Relaxed structures from a DFT study of randomly placed Al atoms on Mo sites in Mo2N (I41/amd); 6.2 per 100 lattice sites, or 9% of the Mo sites

They can include metastable forms, forms that only their symmetry keeps from distorting, and reference structures, such as a clean host or a free molecule. Many lattices were held, and may come from another functional. Learned potentials proposed many of the starting structures, and made any amorphous part.

A periodic cell (12 Al, 116 Mo and 64 N atoms), relaxed in PBEsol with the lattice free:
192
Lattice="-6.3134 -10.5232 -3.9792 10.5158 -6.3152 -3.9654 2.1147 -6.3177 11.9297" pbc="T T T"
Mo 2.111 -14.719 -6.089
Mo 4.233 -16.85 -5.998
N 4.212 -14.728 -5.948
Mo 4.2 -12.634 -5.839
Mo -2.116 -12.612 -4.115
Mo 2.13 -12.628 -4.057
Al 6.307 -8.415 -4.132
N 2.084 -14.734 -4.011
N -2.089 -10.523 -3.959
N 2.108 -10.515 -3.989
N 6.303 -10.482 -3.998
N 6.29 -14.757 -3.858
Mo 4.216 -14.731 -3.854
Mo 6.316 -12.592 -3.902
Mo -0.012 -14.743 -3.769
Mo -4.192 -10.587 -3.848
Mo 0.002 -10.581 -3.826
Mo 4.199 -10.583 -3.813
Mo 8.408 -10.565 -3.81
Mo 8.379 -8.439 -2.175
Mo 4.228 -16.865 -2.074
Mo -4.206 -12.607 -2.066
Mo -0.009 -12.647 -2.081
Mo 4.197 -12.639 -2.115
Mo 8.429 -12.61 -2.101
N -2.104 -8.409 -2.142
Mo -0.016 -8.402 -2.115
N 2.11 -8.416 -2.071
N 6.311 -8.424 -2.12
N 6.316 -16.832 -2.021
N -2.108 -12.635 -2.042
N 2.109 -12.646 -1.972
Mo -4.185 -8.405 -2.02
Mo 4.235 -8.421 -2.015
N 2.079 -4.214 -1.965
Mo 4.201 -4.188 -2.04
N 2.111 -16.874 -1.931
Mo 2.114 -14.761 -1.925
Mo 6.285 -10.577 -1.91
Mo -2.129 -10.516 -1.882
Mo 2.102 -10.522 -1.893
Mo 6.277 -6.28 -1.908
N 6.32 -4.192 -1.864
N 6.313 -12.65 -1.795
Mo -2.072 -6.308 -1.828
Mo 2.102 -6.313 -1.85
Mo 6.336 -14.716 -1.733
Al 0.02 -14.736 -0.159
Mo -4.196 -10.538 -0.151
Mo 4.262 -18.943 -0.106
Al -0.036 -10.519 -0.14
N 8.426 -8.418 -0.08
Mo -0.047 -6.326 -0.057
Mo 4.219 -6.322 -0.134
N -0.006 -4.184 -0.069
N 0.017 -16.856 0.021
N 4.204 -16.848 -0.004
Mo 4.153 -14.722 0.004
N -4.219 -12.629 0.044
Mo -2.105 -12.552 0.049
N 4.186 -12.64 -0.048
N 8.441 -12.623 -0.028
Mo 4.138 -10.554 -0.03
Mo 2.099 -8.472 0.025
Mo -2.141 -8.368 -0.038
N -0.015 -8.432 0.013
Mo 6.299 -8.407 -0.008
Mo 8.405 -6.329 -0.029
Mo 0.054 -2.078 -0.023
Mo 6.325 -16.867 0.077
Mo 2.105 -16.821 0.14
N -0.017 -12.6 0.056
Mo 2.082 -12.622 0.123
Mo 8.44 -10.525 0.057
N 4.202 -8.426 0.072
Mo 2.113 -4.185 0.143
N 4.203 -4.216 0.06
Al 6.329 -12.62 0.182
Mo 10.521 -8.397 0.171
N -0.024 -14.725 1.818
Mo 6.318 -14.746 1.827
Mo 6.31 -10.504 1.849
Al 2.106 -6.373 1.839
Mo 6.302 -19.005 1.91
Al 2.12 -18.885 1.883
Mo 2.063 -14.733 1.883
Mo 2.076 -10.561 1.854
N -0.009 -10.499 1.867
Mo 10.555 -10.518 1.879
Mo 6.293 -6.356 1.88
N 4.176 -18.941 2.009
Mo -2.101 -14.798 1.966
N 8.429 -14.803 2.044
Mo -2.099 -10.492 2.037
N 4.21 -10.529 2.049
Mo 8.415 -8.442 2.018
N 4.187 -6.33 1.977
Mo -0.069 -4.209 2.015
Mo -0.046 -16.847 2.097
Mo 4.25 -16.829 2.072
N 4.207 -14.733 2.093
Mo -4.214 -12.629 2.117
Mo -0.008 -12.61 2.101
Mo 4.203 -12.64 2.057
Mo 8.419 -12.636 2.106
Mo -0.046 -8.396 2.087
Mo 4.271 -8.438 2.143
N 0.002 -6.309 2.06
N -0.024 -2.109 2.059
N 8.409 -10.53 2.153
Mo 4.256 -4.213 2.167
N 2.105 -18.946 3.844
Mo -2.115 -12.638 3.848
Mo 10.514 -12.641 3.848
N 2.118 -6.25 3.818
Al 2.106 -4.215 3.801
Mo 6.284 -21.093 3.885
Mo 2.111 -16.845 3.929
Mo 6.316 -16.832 3.917
Mo -4.206 -14.689 3.939
Mo -0.019 -14.729 3.919
N 6.318 -14.731 3.914
Mo 2.097 -12.623 3.875
N 2.119 -10.518 3.936
N 6.335 -10.549 3.925
Mo -2.06 -8.388 3.923
Mo 6.241 -8.434 3.901
N 6.325 -18.946 4.001
N 2.12 -14.722 3.964
Mo 6.28 -12.642 3.965
Mo -0.009 -10.551 3.992
N 10.485 -10.523 3.958
Mo 2.136 -8.383 3.955
Mo 4.237 -18.947 4.082
N -2.094 -14.733 4.072
Mo 8.425 -14.69 4.123
Al 8.43 -10.604 4.105
N -2.096 -10.544 4.131
Mo 4.228 -10.514 4.122
Mo 4.23 -6.407 4.061
Mo 0.011 -6.334 4.137
Mo 4.208 -14.715 4.171
Mo -0.006 -16.887 5.843
Mo 8.429 -16.831 5.812
Mo 8.45 -12.643 5.814
Al 0.001 -8.422 5.82
N 2.129 -4.202 5.801
Mo 2.094 -18.945 5.931
Mo 4.231 -16.825 5.85
Mo 10.511 -14.729 5.932
Mo -0.023 -12.653 5.924
N -2.119 -12.632 5.903
Mo 4.198 -12.597 5.918
Mo 4.241 -8.476 5.884
Mo 2.165 -6.358 5.91
N -2.109 -16.827 5.992
N 2.116 -16.826 6.022
N 6.34 -16.843 6.025
Mo 6.302 -14.724 6.012
N 2.089 -12.604 5.957
N 10.558 -12.622 5.993
Mo 2.165 -10.49 6.03
Mo 6.262 -10.528 6.04
N 6.368 -8.424 6.028
Mo 2.137 -14.733 6.057
N 6.339 -12.626 6.055
Al -2.109 -10.518 6.111
Mo 10.613 -10.539 6.093
N 2.136 -8.409 6.07
Mo -2.092 -14.727 6.155
Al 0.009 -14.746 7.81
Mo 4.18 -14.737 7.789
N 0.007 -8.415 7.788
N 8.42 -12.642 7.94
Mo 0.039 -10.524 7.885
Mo 4.223 -10.535 7.866
Mo 4.251 -6.323 7.85
Mo -2.081 -12.552 8.01
N 0.021 -12.626 8.036
N 4.237 -12.643 7.999
Mo 8.469 -10.53 7.97
N 4.198 -8.414 7.973
Mo 2.107 -12.606 8.05
Mo 6.327 -12.571 8.129
Mo 10.508 -12.602 8.071
Mo 2.101 -8.446 8.138
Mo 6.312 -8.374 8.097
Mo 2.094 -10.538 9.791
Al 2.117 -6.286 9.777
N 0 -10.535 9.995
Mo 4.267 -8.426 10.066
N 2.121 -6.328 11.772

A periodic cell (12 Al, 116 Mo and 64 N atoms), relaxed in PBEsol with the lattice free:
192
Lattice="-8.4138 4.2051 -7.9554 8.4102 4.2051 -7.9518 -0.0019 -12.6365 -7.965" pbc="T T T"
N 0.001 -4.221 -23.796
N -0.001 -2.134 -21.912
Mo 0.039 -4.22 -21.709
Mo 2.098 -4.234 -19.973
Mo 0.024 -6.339 -19.857
Mo -2.095 -4.276 -19.919
N 2.116 -6.34 -19.831
Mo 0.01 -2.129 -19.781
Mo -0.004 2.103 -19.78
Mo -4.219 -6.338 -19.746
N -2.08 -2.114 -19.735
N 2.119 -2.124 -19.668
Mo -4.228 -4.292 -18.011
Mo 0.006 -4.305 -18.011
N -2.114 -0.022 -17.956
Mo -0.011 0.048 -17.962
Mo -0.015 4.207 -17.968
Mo -2.113 -6.286 -17.889
Mo 4.211 -4.322 -17.901
N -2.109 -4.172 -17.851
N 2.104 -4.231 -17.904
Al -2.068 -2.109 -17.772
N 2.091 -0.075 -17.791
Mo 2.103 -6.327 -17.73
Al 2.112 -2.118 -17.7
Mo -4.232 -6.318 -16.075
Mo 4.213 -6.34 -16.011
Al -4.282 -2.128 -16.029
Mo -0.05 -2.137 -16.035
Mo 4.213 -2.133 -16.006
Al 0.038 2.093 -16.042
Mo -0.032 6.297 -16.049
Mo -6.302 -8.373 -15.917
N -4.208 -8.42 -15.857
Mo 2.098 -8.42 -15.894
Mo -0.028 -6.348 -15.948
N -0.019 -4.253 -15.928
Mo -6.335 -4.214 -15.873
N -4.221 -4.211 -15.884
N 0.058 0.001 -15.869
Mo 2.12 4.108 -15.914
Mo -2.079 4.22 -15.881
N 0.039 4.201 -15.855
Mo -2.125 -8.352 -15.825
N 4.209 -8.433 -15.825
Mo 2.111 -4.237 -15.801
N 4.213 -4.233 -15.809
Mo 6.318 -4.223 -15.809
Mo -2.072 -0.017 -15.826
Al 2.117 0.018 -15.778
Mo -2.114 -4.236 -15.741
Mo -2.135 -2.111 -14.187
Mo -2.077 2.063 -14.19
Mo 2.082 -2.139 -14.149
Mo 6.295 -2.066 -14.057
Mo -6.322 -2.043 -14.118
Mo -2.098 6.253 -14.086
N -4.239 -6.316 -13.984
Mo 2.104 -6.282 -14.038
N -4.217 -2.114 -14.023
N -0.003 2.09 -14.039
N 4.193 2.098 -13.952
N -0.002 6.31 -13.975
Mo 2.114 6.292 -13.971
Mo -2.155 -6.296 -13.863
N 4.199 -6.314 -13.932
Mo 6.322 -6.346 -13.881
N -0.013 -2.104 -13.924
N 4.168 -2.108 -13.887
Mo -4.265 0.02 -13.893
N -4.189 2.1 -13.854
Mo 2.09 2.13 -13.936
Mo -4.212 -8.413 -13.796
Mo -0.041 -8.401 -13.843
Mo 4.214 -8.425 -13.756
Mo -6.322 -6.351 -13.814
N -0.012 -6.306 -13.846
Mo -4.222 -4.218 -13.798
Mo 0.025 -4.223 -13.837
Mo 0.027 -0.01 -13.77
Mo 4.22 -0.017 -13.79
Mo 0.021 4.196 -13.794
Mo 4.188 -4.208 -13.74
Mo -2.108 -8.442 -12.059
Mo 2.119 -8.448 -12.107
Mo 2.118 -4.207 -12.051
Mo 6.3 -4.206 -12.075
N -2.101 -2.092 -12.091
N 2.097 -2.117 -12.058
Mo -6.36 0.009 -12.14
Mo 6.305 0.008 -12.119
N -2.134 2.09 -12.077
Mo 2.143 4.201 -12.099
N -6.326 -2.081 -12.016
Mo -2.11 4.173 -12.015
N -2.116 6.274 -12.011
N -2.104 -10.546 -11.871
Mo -0.017 -10.55 -11.869
Mo -4.188 -6.294 -11.885
N 2.098 -6.341 -11.942
Mo -6.294 -4.189 -11.925
Mo -2.122 -4.159 -11.909
Mo -4.227 -2.091 -11.901
N 6.31 -2.092 -11.943
Mo -2.07 -0.002 -11.933
Mo 2.114 -0.042 -11.945
Mo 0.016 2.097 -11.93
Mo 4.189 2.126 -11.873
N -2.111 -6.339 -11.755
Mo -0.021 -6.298 -11.751
Mo 4.236 -6.312 -11.842
Mo -0.01 -2.102 -11.828
Mo 4.218 -2.144 -11.784
Mo -4.206 2.118 -11.77
N 2.108 2.124 -11.828
Mo 4.213 -4.184 -10.105
N -6.312 -0.01 -10.062
Mo -4.229 -0.01 -10.058
Mo -0.003 -0.03 -10.074
Al 4.204 0.007 -10.089
N 6.289 4.207 -10.053
N -2.105 -8.451 -9.981
N 2.093 -8.419 -10.021
Mo -0.003 -4.173 -10.046
N 2.102 -4.221 -9.972
Mo -4.214 -4.15 -10.044
Mo -2.173 -2.127 -9.985
Mo 2.054 -2.091 -9.955
N 6.275 -0.005 -10.007
Mo -2.092 2.099 -9.952
N -6.317 4.214 -10.047
Mo -4.215 4.204 -9.997
Mo 0.01 4.197 -10.022
N 2.11 4.198 -10.014
Mo 2.108 -10.516 -9.862
Mo -0.011 -8.463 -9.859
Mo 2.089 -6.321 -9.853
Mo -6.276 -2.156 -9.927
Mo -6.325 2.1 -9.851
N -2.086 4.21 -9.933
Mo 4.203 4.196 -9.94
Mo -2.094 -10.527 -9.784
Al -2.102 -6.319 -9.768
N -2.109 -4.244 -9.818
Mo 6.374 -2.13 -9.837
N -2.11 -0.016 -9.844
N 2.089 0.002 -9.822
Mo 6.356 2.096 -9.848
Mo 2.035 2.081 -9.729
Mo 0.009 -10.541 -8.077
Mo -4.305 -2.106 -8.078
N 4.238 -0.024 -8.13
Al -4.22 2.084 -8.142
Mo 0.011 2.082 -8.055
Mo 0.039 -6.324 -8.042
N -4.226 -4.21 -7.982
N -0.026 -4.217 -7.99
N 4.206 -4.247 -7.997
Mo 0.057 -2.106 -8.007
Mo 4.271 -2.123 -8
N -4.148 0.021 -7.973
N -0.05 -0.012 -8.018
Mo 4.255 2.068 -8.03
N -0.017 4.185 -7.952
Mo 6.315 4.159 -7.962
Mo 2.08 -4.186 -7.879
Al -2.11 -0.016 -7.851
Al 2.087 -0.028 -7.851
N -0.009 -8.437 -7.754
Al -2.144 -4.162 -7.828
N -4.211 2.113 -6.154
Mo -2.114 -2.101 -6.096
Mo 2.105 -2.098 -6.103
Mo 2.105 2.074 -6.094
N -0.021 -6.33 -5.978
Mo 4.207 -0.016 -6.017
N 0 2.139 -5.976
Mo -2.121 2.158 -5.997
Mo -0.025 -4.217 -5.889
N -0.001 -2.084 -5.909
Mo -4.232 -0.008 -5.88
Mo -0.021 0.005 -5.881
N 4.218 2.113 -5.926
Al 0.028 -8.423 -5.783
Mo -2.095 -0.008 -4.185
Mo 2.053 -0.004 -4.17
Mo -4.196 2.094 -4.055
N -2.094 -2.094 -3.994
N 2.109 -2.096 -4
N 2.093 2.082 -3.995
Mo 0.011 -2.131 -3.829
Mo -0.012 -0.02 -2.02

A periodic cell (12 Al, 116 Mo and 64 N atoms), relaxed in PBEsol with the lattice free:
192
Lattice="-8.4298 8.4243 0.011 2.1109 2.0941 -11.8908 -10.5401 -10.5382 -3.9724" pbc="T T T"
N -8.442 -8.444 -15.798
Mo -10.547 2.003 -14.06
Mo -10.524 -6.295 -13.982
Mo -14.736 -2.103 -14.014
Al -10.516 -2.121 -14.016
Al -6.333 -2.109 -14.029
Mo -14.737 1.998 -13.968
N -8.418 -6.346 -13.884
Mo -12.638 -4.218 -13.933
N -8.421 -2.132 -13.853
Mo -12.696 -0.02 -13.906
N -12.63 2.119 -13.862
N -4.236 -2.151 -13.844
N -12.651 -2.133 -13.775
Mo -8.449 -0.012 -13.767
N -8.461 2.076 -13.808
Mo -8.479 -4.22 -13.707
Mo -16.825 -0.026 -13.706
Al -12.615 4.211 -13.69
Mo -10.504 -4.211 -12.084
N -10.564 -2.13 -12.014
N -6.329 -2.124 -12.04
Mo -14.774 -0.058 -12.006
Mo -6.321 -0.043 -11.968
Mo -2.107 -0.013 -11.984
N -10.538 2.089 -11.991
Mo -6.37 4.203 -12.018
Mo -6.35 8.398 -11.992
N -10.559 -6.328 -11.898
Mo -6.355 -4.213 -11.94
N -14.741 -2.16 -11.876
N -2.127 -2.125 -11.895
Mo -10.557 -0.04 -11.93
N -14.742 2.08 -11.879
N -6.329 2.095 -11.86
N -2.13 2.105 -11.915
Mo 0.002 2.09 -11.947
Mo -10.512 4.186 -11.86
Mo -2.034 4.225 -11.947
Mo -8.419 6.281 -11.928
N -6.307 6.303 -11.88
Mo -8.425 -6.345 -11.8
Mo -8.437 -2.106 -11.794
Mo -4.213 -2.114 -11.751
Mo -12.65 2.069 -11.751
Al -4.214 6.292 -11.757
Mo -12.652 -2.036 -11.718
Mo -8.43 2.101 -11.732
Mo -4.221 2.102 -11.712
N -10.54 -4.22 -9.961
Mo -8.442 -4.234 -10.004
Mo -4.218 -4.206 -10.049
Mo -16.848 -0.028 -9.999
Mo -12.653 -0.003 -10.021
Mo -8.434 0.007 -10.02
Mo -4.21 -0.02 -9.978
Mo -8.433 4.189 -10
Mo -4.205 4.187 -10.014
Mo -8.437 8.377 -10.035
N -10.535 -8.436 -9.878
Mo -10.553 -2.089 -9.899
Mo -6.323 -2.128 -9.945
N -14.748 -0.016 -9.913
N -6.331 -0.01 -9.87
N -2.101 -0.011 -9.899
Mo -10.503 2.114 -9.898
N -6.325 4.222 -9.926
N -2.091 4.202 -9.856
N -6.325 8.409 -9.901
Mo -10.541 -6.324 -9.809
Mo -6.363 -6.327 -9.799
Mo -12.652 -4.214 -9.849
N -6.317 -4.236 -9.844
Mo -14.762 -2.121 -9.783
N -10.536 0.027 -9.842
Mo -6.344 2.09 -9.774
Mo -2.13 2.106 -9.83
N -10.547 4.186 -9.759
Mo -10.519 6.289 -9.8
Mo -6.391 6.314 -9.761
Mo -12.594 -6.343 -8.056
Mo -8.465 -6.323 -8.081
Mo -8.448 6.31 -8.069
Al -4.203 6.316 -8.078
Mo -4.189 -2.152 -8.042
Mo -16.851 -2.118 -8.024
Mo -12.618 -2.1 -8.04
Mo -8.445 -2.123 -8.038
N -0.003 -0.014 -7.965
Al -12.685 2.095 -8.043
Mo -8.36 2.097 -8.036
Mo -4.211 2.134 -8.048
Mo -0.001 2.088 -7.982
N -8.423 -8.423 -7.932
Mo -14.752 -4.219 -7.942
N -8.411 -4.223 -7.916
N -12.633 0.011 -7.903
N -8.439 -0.011 -7.935
N -4.223 -0.015 -7.882
N -12.63 4.159 -7.916
N -8.453 4.204 -7.907
N -4.217 4.243 -7.887
Mo -10.532 -8.377 -7.81
N -12.648 -4.22 -7.769
Mo -10.547 -4.192 -7.847
Mo -6.308 -4.166 -7.765
Mo -10.531 -0.102 -7.769
Mo -14.744 -0.027 -7.812
Mo -6.306 0.019 -7.777
Mo -2.125 -0.038 -7.815
Mo -2.117 4.136 -7.778
Mo -6.32 4.163 -7.829
Mo -6.314 8.448 -7.808
Mo -10.53 4.318 -7.683
Al -14.722 -2.101 -6.107
Mo -6.327 -2.119 -6.061
Mo -2.101 -2.069 -6.065
N -12.594 2.101 -6.05
Al -10.531 2.06 -6.075
Mo -6.331 2.093 -6.088
Mo -2.117 2.122 -6.058
N -4.214 6.312 -6.08
Mo -10.519 -6.387 -5.978
N -12.651 -6.3 -5.96
N -8.4 -6.337 -6.013
N -12.665 -2.152 -5.951
Mo -10.546 -2.067 -6.044
N -4.22 -2.09 -5.96
N -4.221 2.119 -5.957
N -8.41 6.308 -5.995
Mo -6.316 6.297 -5.961
Mo -6.285 -6.281 -5.884
N -16.852 -2.132 -5.914
N -8.431 -2.124 -5.946
N -8.426 2.101 -5.918
Mo -8.372 8.434 -5.86
Mo -8.498 -8.443 -5.847
Al -12.578 -4.233 -5.794
Mo -8.403 -4.222 -5.82
Mo -4.296 -4.209 -5.847
Mo -12.616 -0.023 -5.825
Mo -8.414 -0.016 -5.839
Mo -4.221 0.017 -5.787
Mo -8.33 4.208 -5.809
Mo -4.194 4.219 -5.802
Mo -10.546 -8.434 -4.074
Mo -10.487 -4.218 -4.112
N -14.756 -2.14 -4.125
Mo -14.737 -0.049 -4.052
Al -2.082 -0.005 -4.115
N -10.543 2.163 -4.09
Al -10.544 4.217 -4.135
Mo -14.749 -4.234 -4.016
Mo -6.332 -4.198 -4.049
N -10.536 -2.125 -3.961
N -6.337 -2.097 -3.987
Mo -10.548 0.032 -4.004
Mo -12.69 2.042 -3.957
N -6.329 2.109 -4.01
Mo -12.642 -6.372 -3.856
Mo -8.418 -6.356 -3.927
N -10.516 -6.325 -3.896
Mo -16.883 -2.136 -3.851
Mo -12.642 -2.115 -3.861
Mo -8.437 -2.103 -3.85
Mo -4.221 -2.114 -3.869
Mo -6.343 0.012 -3.95
Mo -4.205 2.124 -3.857
N -2.095 2.098 -3.947
Mo -6.308 4.2 -3.918
N -10.529 6.313 -3.928
Mo -8.425 6.331 -3.919
N -6.306 6.337 -3.871
N -6.333 -6.325 -3.792
Mo -8.433 2.054 -3.848
N -10.562 4.198 -2.151
Mo -4.206 -4.137 -2.093
Mo -8.443 0.006 -2.055
Mo -4.197 -0.048 -2.109
N -2.118 -0.002 -2.146
Mo -8.467 4.198 -2.072
Al -4.182 4.192 -2.133
Mo -0.011 0.034 -2.034
Mo -10.526 2.061 -1.997
Mo -6.271 -2.106 -1.909
Mo -2.154 -2.118 -1.89
N -6.338 0.008 -1.88
Mo -6.398 2.131 -1.919
Mo -2.033 2.128 -1.875
N -6.354 4.215 -1.816
Mo -6.423 6.289 -1.776
N -4.171 4.224 -0.181
